Relaxed structures: Mg2C

Biaxial strain was applied to Mg2C in the (001) plane. Positive strain is tensile. The atoms and the rest of the lattice relaxed, so that the only stress is the imposed one.

Mg2C (Fm-3m), relaxed in PBEsol+D3(BJ) (GPAW):
{"group": "Fm-3m", "cell": {"a": 5.361}, "sites": [["C", "4a", 0, 0, 0], ["Mg", "8c", 0.25, 0.25, 0.25]]}

Mg2C (Fm-3m), -0.75% biaxial strain in the (001) plane, relaxed in HSE06 (VASP):
{"group": "I4/mmm", "cell": {"a": 3.798, "c": 5.412}, "sites": [["C", "2a", 0, 0, 0], ["Mg", "4d", 0, 0.5, 0.25]]}

Mg2C (Fm-3m), -0.75% biaxial strain in the (001) plane, relaxed in PBEsol (VASP):
{"group": "I4/mmm", "cell": {"a": 3.807, "c": 5.424}, "sites": [["C", "2a", 0, 0, 0], ["Mg", "4d", 0, 0.5, 0.25]]}

Mg2C (Fm-3m), -0.75% biaxial strain in the (001) plane, relaxed in r2SCAN (VASP):
{"group": "I4/mmm", "cell": {"a": 3.8, "c": 5.414}, "sites": [["C", "2a", 0, 0, 0], ["Mg", "4d", 0, 0.5, 0.25]]}

Mg2C (Fm-3m), -0.75% biaxial strain in the (001) plane, relaxed in PBEsol+D3(BJ) (GPAW):
{"group": "I4/mmm", "cell": {"a": 3.762, "c": 5.362}, "sites": [["C", "2a", 0, 0, 0], ["Mg", "4d", 0, 0.5, 0.25]]}

Mg2C (Fm-3m), -1.5% biaxial strain in the (001) plane, relaxed in HSE06 (VASP):
{"group": "I4/mmm", "cell": {"a": 3.769, "c": 5.413}, "sites": [["C", "2a", 0, 0, 0], ["Mg", "4d", 0, 0.5, 0.25]]}

Mg2C (Fm-3m), -1.5% biaxial strain in the (001) plane, relaxed in PBEsol (VASP):
{"group": "I4/mmm", "cell": {"a": 3.778, "c": 5.425}, "sites": [["C", "2a", 0, 0, 0], ["Mg", "4d", 0, 0.5, 0.25]]}

Mg2C (Fm-3m), -1.5% biaxial strain in the (001) plane, relaxed in r2SCAN (VASP):
{"group": "I4/mmm", "cell": {"a": 3.771, "c": 5.414}, "sites": [["C", "2a", 0, 0, 0], ["Mg", "4d", 0, 0.5, 0.25]]}

Mg2C (Fm-3m), -1.5% biaxial strain in the (001) plane, relaxed in PBEsol+D3(BJ) (GPAW):
{"group": "I4/mmm", "cell": {"a": 3.734, "c": 5.363}, "sites": [["C", "2a", 0, 0, 0], ["Mg", "4d", 0, 0.5, 0.25]]}

Mg2C (Fm-3m), -2.25% biaxial strain in the (001) plane, relaxed in HSE06 (VASP):
{"group": "I4/mmm", "cell": {"a": 3.74, "c": 5.413}, "sites": [["C", "2a", 0, 0, 0], ["Mg", "4d", 0, 0.5, 0.25]]}

Mg2C (Fm-3m), -2.25% biaxial strain in the (001) plane, relaxed in PBEsol (VASP):
{"group": "I4/mmm", "cell": {"a": 3.749, "c": 5.426}, "sites": [["C", "2a", 0, 0, 0], ["Mg", "4d", 0, 0.5, 0.25]]}

Mg2C (Fm-3m), -2.25% biaxial strain in the (001) plane, relaxed in r2SCAN (VASP):
{"group": "I4/mmm", "cell": {"a": 3.743, "c": 5.415}, "sites": [["C", "2a", 0, 0, 0], ["Mg", "4d", 0, 0.5, 0.25]]}

Mg2C (Fm-3m), -2.25% biaxial strain in the (001) plane, relaxed in PBEsol+D3(BJ) (GPAW):
{"group": "I4/mmm", "cell": {"a": 3.705, "c": 5.365}, "sites": [["C", "2a", 0, 0, 0], ["Mg", "4d", 0, 0.5, 0.25]]}

Mg2C (Fm-3m), -2.25% biaxial strain in the (001) plane, other dimensions held, relaxed in HSE06 (VASP):
{"group": "I4/mmm", "cell": {"a": 3.74, "c": 5.412}, "sites": [["C", "2a", 0, 0, 0], ["Mg", "4d", 0, 0.5, 0.25]]}

Mg2C (Fm-3m), -2.25% biaxial strain in the (001) plane, other dimensions held, relaxed in PBEsol (VASP):
{"group": "I4/mmm", "cell": {"a": 3.749, "c": 5.424}, "sites": [["C", "2a", 0, 0, 0], ["Mg", "4d", 0, 0.5, 0.25]]}

Mg2C (Fm-3m), -2.25% biaxial strain in the (001) plane, other dimensions held, relaxed in r2SCAN (VASP):
{"group": "I4/mmm", "cell": {"a": 3.743, "c": 5.415}, "sites": [["C", "2a", 0, 0, 0], ["Mg", "4d", 0, 0.5, 0.25]]}

Mg2C (Fm-3m), -2.25% biaxial strain in the (001) plane, other dimensions held, relaxed in PBEsol+D3(BJ) (GPAW):
{"group": "I4/mmm", "cell": {"a": 3.705, "c": 5.361}, "sites": [["C", "2a", 0, 0, 0], ["Mg", "4d", 0, 0.5, 0.25]]}
